Relaxed structures from a DFT study of Al(CH3CH(CH2)CH3)2I adsorbed on Al-terminated γ-TiAl(110)

They can include metastable forms and reference structures, such as a clean host or a free molecule. Learned potentials proposed many of the starting structures, and made any amorphous part.

A slab (Al65C8H18ITi48), relaxed in rev-vdW-DF2 with the first 64 atoms held:
140
Lattice="13.8647 0 0 -4.3372 13.1689 0 0 0 27.5" pbc="T T F"
Al 5.795 0.823 6
Al 12.727 0.823 6
Al 3.519 2.469 6
Al 10.452 2.469 6
Al 1.244 4.115 6
Al 8.177 4.115 6
Al -1.031 5.761 6
Al 5.901 5.761 6
Al 3.626 7.407 6
Al 10.559 7.407 6
Al 1.351 9.054 6
Al 8.283 9.054 6
Al -0.924 10.7 6
Al 6.008 10.7 6
Al -3.2 12.346 6
Al 3.733 12.346 6
Ti 3.466 0 7.404
Ti 10.399 0 7.404
Ti 1.191 1.646 7.404
Ti 8.123 1.646 7.404
Ti -1.084 3.292 7.404
Ti 5.848 3.292 7.404
Ti 3.573 4.938 7.404
Ti 10.505 4.938 7.404
Ti 1.298 6.584 7.404
Ti 8.23 6.584 7.404
Ti -0.978 8.23 7.404
Ti 5.955 8.23 7.404
Ti -3.253 9.877 7.404
Ti 3.679 9.877 7.404
Ti 1.404 11.523 7.404
Ti 8.337 11.523 7.404
Al 5.795 0.823 8.808
Al 12.727 0.823 8.808
Al 3.519 2.469 8.808
Al 10.452 2.469 8.808
Al 1.244 4.115 8.808
Al 8.177 4.115 8.808
Al -1.031 5.761 8.808
Al 5.901 5.761 8.808
Al 3.626 7.407 8.808
Al 10.559 7.407 8.808
Al 1.351 9.054 8.808
Al 8.283 9.054 8.808
Al -0.924 10.7 8.808
Al 6.008 10.7 8.808
Al -3.2 12.346 8.808
Al 3.733 12.346 8.808
Ti 3.466 0 10.212
Ti 10.399 0 10.212
Ti 1.191 1.646 10.212
Ti 8.123 1.646 10.212
Ti -1.084 3.292 10.212
Ti 5.848 3.292 10.212
Ti 3.573 4.938 10.212
Ti 10.505 4.938 10.212
Ti 1.298 6.584 10.212
Ti 8.23 6.584 10.212
Ti -0.978 8.23 10.212
Ti 5.955 8.23 10.212
Ti -3.253 9.877 10.212
Ti 3.679 9.877 10.212
Ti 1.404 11.523 10.212
Ti 8.337 11.523 10.212
Al 5.796 0.819 11.63
Al 12.709 0.826 11.629
Al 3.526 2.466 11.627
Al 10.457 2.466 11.635
Al 1.256 4.119 11.622
Al 8.183 4.112 11.633
Al -1.026 5.774 11.621
Al 5.906 5.755 11.633
Al 3.632 7.396 11.627
Al 10.559 7.419 11.627
Al 1.347 9.046 11.623
Al 8.28 9.062 11.621
Al -0.935 10.7 11.627
Al 6.003 10.704 11.642
Al -3.209 12.346 11.619
Al 3.736 12.345 11.628
Ti 1.19 1.657 13.018
Ti -1.06 3.334 13.034
Ti 10.524 4.967 13.041
Ti 1.309 6.581 13.042
Ti 8.235 6.584 13.037
Ti -0.98 8.236 13.039
Ti 3.668 9.838 13.032
Ti 10.599 9.906 13.047
Ti 1.39 11.497 13.037
Ti -0.884 13.153 13.038
Ti 8.136 1.641 13.054
Ti 5.862 3.28 13.059
Ti 3.584 4.924 13.055
Ti 5.963 8.232 13.054
Ti 8.3 11.535 13.07
Ti 6.052 13.152 13.118
Al 10.482 2.522 14.335
Al 8.296 9.047 14.338
Al 3.676 12.3 14.32
Al 5.785 0.798 14.353
Al 12.73 0.912 14.43
Al 3.512 2.443 14.366
Al 1.251 4.105 14.367
Al 8.198 4.124 14.361
Al -1.019 5.779 14.364
Al 5.914 5.76 14.368
Al 3.639 7.399 14.373
Al 10.56 7.428 14.357
Al 1.35 9.039 14.363
Al -0.93 10.695 14.363
Al -3.189 12.349 14.437
Al 5.967 10.571 14.556
Al 6.073 12.836 15.808
H 8.408 1.827 16.521
H 5.395 9.808 16.523
H 8.538 10.072 16.747
C 5.787 10.822 16.769
I 0.047 0.111 16.903
H 4.867 11.302 17.161
H 10.884 1.656 17.303
H 7.531 8.687 17.289
H 3.247 12.78 17.296
C 10.132 0.849 17.398
C 8.729 1.473 17.523
C 7.925 9.678 17.576
C 6.791 10.637 17.93
C 7.688 0.457 17.997
H 6.694 0.921 18.093
H 9.454 3.456 18.083
H 7.251 11.612 18.167
H 10.388 0.32 18.336
C 8.745 2.696 18.447
H 8.603 9.534 18.432
H 7.748 3.161 18.512
H 7.965 0.043 18.982
H 5.581 9.176 19.006
C 6.052 10.157 19.185
H 9.055 2.41 19.466
H 5.259 10.862 19.475
H 6.743 10.051 20.037

A slab (Al65C8H18ITi48), relaxed in rev-vdW-DF2 with the first 64 atoms held:
140
Lattice="13.8647 0 0 -4.3372 13.1689 0 0 0 27.5" pbc="T T F"
Al 5.795 0.823 6
Al 12.727 0.823 6
Al 3.519 2.469 6
Al 10.452 2.469 6
Al 1.244 4.115 6
Al 8.177 4.115 6
Al -1.031 5.761 6
Al 5.901 5.761 6
Al 3.626 7.407 6
Al 10.559 7.407 6
Al 1.351 9.054 6
Al 8.283 9.054 6
Al -0.924 10.7 6
Al 6.008 10.7 6
Al -3.2 12.346 6
Al 3.733 12.346 6
Ti 3.466 0 7.404
Ti 10.399 0 7.404
Ti 1.191 1.646 7.404
Ti 8.123 1.646 7.404
Ti -1.084 3.292 7.404
Ti 5.848 3.292 7.404
Ti 3.573 4.938 7.404
Ti 10.505 4.938 7.404
Ti 1.298 6.584 7.404
Ti 8.23 6.584 7.404
Ti -0.978 8.23 7.404
Ti 5.955 8.23 7.404
Ti -3.253 9.877 7.404
Ti 3.679 9.877 7.404
Ti 1.404 11.523 7.404
Ti 8.337 11.523 7.404
Al 5.795 0.823 8.808
Al 12.727 0.823 8.808
Al 3.519 2.469 8.808
Al 10.452 2.469 8.808
Al 1.244 4.115 8.808
Al 8.177 4.115 8.808
Al -1.031 5.761 8.808
Al 5.901 5.761 8.808
Al 3.626 7.407 8.808
Al 10.559 7.407 8.808
Al 1.351 9.054 8.808
Al 8.283 9.054 8.808
Al -0.924 10.7 8.808
Al 6.008 10.7 8.808
Al -3.2 12.346 8.808
Al 3.733 12.346 8.808
Ti 3.466 0 10.212
Ti 10.399 0 10.212
Ti 1.191 1.646 10.212
Ti 8.123 1.646 10.212
Ti -1.084 3.292 10.212
Ti 5.848 3.292 10.212
Ti 3.573 4.938 10.212
Ti 10.505 4.938 10.212
Ti 1.298 6.584 10.212
Ti 8.23 6.584 10.212
Ti -0.978 8.23 10.212
Ti 5.955 8.23 10.212
Ti -3.253 9.877 10.212
Ti 3.679 9.877 10.212
Ti 1.404 11.523 10.212
Ti 8.337 11.523 10.212
Al 5.791 0.836 11.624
Al 12.722 0.811 11.619
Al 3.517 2.487 11.646
Al 10.443 2.465 11.62
Al 1.251 4.115 11.637
Al 8.169 4.113 11.616
Al -1.029 5.756 11.632
Al 3.625 7.408 11.625
Al 10.561 7.403 11.631
Al 1.354 9.053 11.633
Al 8.295 9.051 11.625
Al -0.921 10.696 11.633
Al 6.017 10.709 11.617
Al -3.194 12.33 11.628
Al 3.732 12.358 11.621
Al 5.886 5.764 11.655
Ti 10.398 0.002 13.035
Ti 1.171 1.597 13.027
Ti 8.102 1.657 13.035
Ti 12.756 3.258 13.033
Ti 10.498 4.927 13.031
Ti 8.211 6.571 13.041
Ti 5.977 8.263 13.019
Ti 3.702 9.918 13.03
Ti 1.411 11.537 13.036
Ti 8.348 11.509 13.048
Ti 3.471 0.017 13.053
Ti 5.829 3.323 13.079
Ti 3.571 4.962 13.142
Ti 1.304 6.573 13.052
Ti -0.964 8.219 13.059
Ti -3.245 9.858 13.064
Al 5.8 0.83 14.35
Al 1.168 4.047 14.332
Al 8.188 4.102 14.331
Al 3.654 7.499 14.311
Al 12.722 0.805 14.364
Al 10.441 2.46 14.353
Al -1.042 5.732 14.357
Al 10.554 7.385 14.363
Al 8.278 9.026 14.372
Al 1.375 9.07 14.353
Al -0.91 10.703 14.367
Al 6.021 10.711 14.357
Al -3.185 12.339 14.376
Al 3.737 12.362 14.357
Al 3.473 2.416 14.505
Al 5.946 5.869 14.742
Al 3.323 5.068 15.81
H 7.869 7.275 16.596
H 1.64 6.589 16.732
H 5.657 8.488 16.686
C 6.289 5.806 16.759
H 6.84 4.856 16.901
I 3.672 2.595 17.238
C 2.553 6.23 17.25
C 7.098 6.978 17.341
H 5.372 5.688 17.367
H 3.201 7.125 17.35
C 6.203 8.191 17.597
H 6.789 9.06 17.94
H 8.529 5.736 18.428
H 5.458 7.961 18.376
H 1.755 4.699 18.553
C 2.175 5.718 18.65
H 0.188 6.634 18.642
C 7.839 6.571 18.619
H 8.424 7.412 19.027
H 4.184 5.001 19.165
C 1.091 6.608 19.271
H 7.125 6.248 19.394
H 1.456 7.643 19.378
C 3.39 5.642 19.575
H 3.816 6.648 19.728
H 0.801 6.247 20.271
H 3.113 5.242 20.562

A slab (Al65C8H18ITi48), relaxed in rev-vdW-DF2 with the first 64 atoms held:
140
Lattice="13.8647 0 0 -4.3372 13.1689 0 0 0 27.5" pbc="T T F"
Al 5.795 0.823 6
Al 12.727 0.823 6
Al 3.519 2.469 6
Al 10.452 2.469 6
Al 1.244 4.115 6
Al 8.177 4.115 6
Al -1.031 5.761 6
Al 5.901 5.761 6
Al 3.626 7.407 6
Al 10.559 7.407 6
Al 1.351 9.054 6
Al 8.283 9.054 6
Al -0.924 10.7 6
Al 6.008 10.7 6
Al -3.2 12.346 6
Al 3.733 12.346 6
Ti 3.466 0 7.404
Ti 10.399 0 7.404
Ti 1.191 1.646 7.404
Ti 8.123 1.646 7.404
Ti -1.084 3.292 7.404
Ti 5.848 3.292 7.404
Ti 3.573 4.938 7.404
Ti 10.505 4.938 7.404
Ti 1.298 6.584 7.404
Ti 8.23 6.584 7.404
Ti -0.978 8.23 7.404
Ti 5.955 8.23 7.404
Ti -3.253 9.877 7.404
Ti 3.679 9.877 7.404
Ti 1.404 11.523 7.404
Ti 8.337 11.523 7.404
Al 5.795 0.823 8.808
Al 12.727 0.823 8.808
Al 3.519 2.469 8.808
Al 10.452 2.469 8.808
Al 1.244 4.115 8.808
Al 8.177 4.115 8.808
Al -1.031 5.761 8.808
Al 5.901 5.761 8.808
Al 3.626 7.407 8.808
Al 10.559 7.407 8.808
Al 1.351 9.054 8.808
Al 8.283 9.054 8.808
Al -0.924 10.7 8.808
Al 6.008 10.7 8.808
Al -3.2 12.346 8.808
Al 3.733 12.346 8.808
Ti 3.466 0 10.212
Ti 10.399 0 10.212
Ti 1.191 1.646 10.212
Ti 8.123 1.646 10.212
Ti -1.084 3.292 10.212
Ti 5.848 3.292 10.212
Ti 3.573 4.938 10.212
Ti 10.505 4.938 10.212
Ti 1.298 6.584 10.212
Ti 8.23 6.584 10.212
Ti -0.978 8.23 10.212
Ti 5.955 8.23 10.212
Ti -3.253 9.877 10.212
Ti 3.679 9.877 10.212
Ti 1.404 11.523 10.212
Ti 8.337 11.523 10.212
Al 5.804 0.826 11.631
Al 12.72 0.819 11.619
Al 3.516 2.468 11.625
Al 10.435 2.465 11.643
Al 1.241 4.114 11.633
Al 8.174 4.108 11.63
Al -1.027 5.757 11.634
Al 5.901 5.764 11.632
Al 3.627 7.411 11.633
Al 10.565 7.408 11.627
Al 1.356 9.051 11.633
Al 8.286 9.057 11.625
Al -0.923 10.694 11.627
Al 6.011 10.706 11.619
Al -3.201 12.341 11.626
Al 3.731 12.365 11.64
Ti 1.183 1.639 13.035
Ti 5.838 3.289 13.037
Ti 10.515 4.939 13.04
Ti 8.241 6.601 13.04
Ti 5.961 8.246 13.04
Ti -3.246 9.872 13.045
Ti 1.405 11.514 13.042
Ti 8.328 11.522 13.033
Ti -0.876 13.159 13.04
Ti 10.384 0.013 13.062
Ti 12.759 3.268 13.055
Ti 3.57 4.938 13.052
Ti 1.302 6.585 13.062
Ti -0.966 8.224 13.057
Ti 3.693 9.906 13.052
Ti 8.128 1.653 13.164
Al 5.766 0.803 14.342
Al 12.737 0.8 14.336
Al 3.5 2.457 14.341
Al 8.168 4.169 14.326
Al 1.232 4.105 14.365
Al -1.035 5.741 14.375
Al 5.903 5.773 14.355
Al 3.636 7.421 14.366
Al 10.566 7.402 14.366
Al 1.369 9.065 14.376
Al 8.29 9.06 14.359
Al -0.918 10.698 14.367
Al 6.022 10.701 14.351
Al -3.202 12.339 14.356
Al 10.507 2.491 14.543
Al 3.698 12.313 14.515
Al 8.469 1.737 16.025
H 5.483 2.857 16.357
H 11.272 3.144 16.368
C 10.365 2.646 16.791
H 11.572 0.112 16.922
H 5.618 0.445 17.062
H 9.784 3.525 17.127
H 12.839 1.35 17.205
I 4.192 12.281 17.234
H 7.651 3.718 17.327
C 5.809 2.613 17.392
C 7.338 2.656 17.413
C 11.957 0.848 17.646
H 4.153 1.221 17.711
C 5.255 1.233 17.746
C 10.895 1.879 18.025
H 5.551 4.691 18.018
H 4.1 3.681 18.246
C 5.201 3.685 18.302
H 7.709 2.318 18.402
H 12.305 0.292 18.53
H 10.056 1.34 18.501
H 12.3 3.432 18.635
H 5.569 0.935 18.761
C 11.451 2.868 19.056
H 5.488 3.514 19.352
H 10.684 3.595 19.366
H 11.806 2.344 19.957
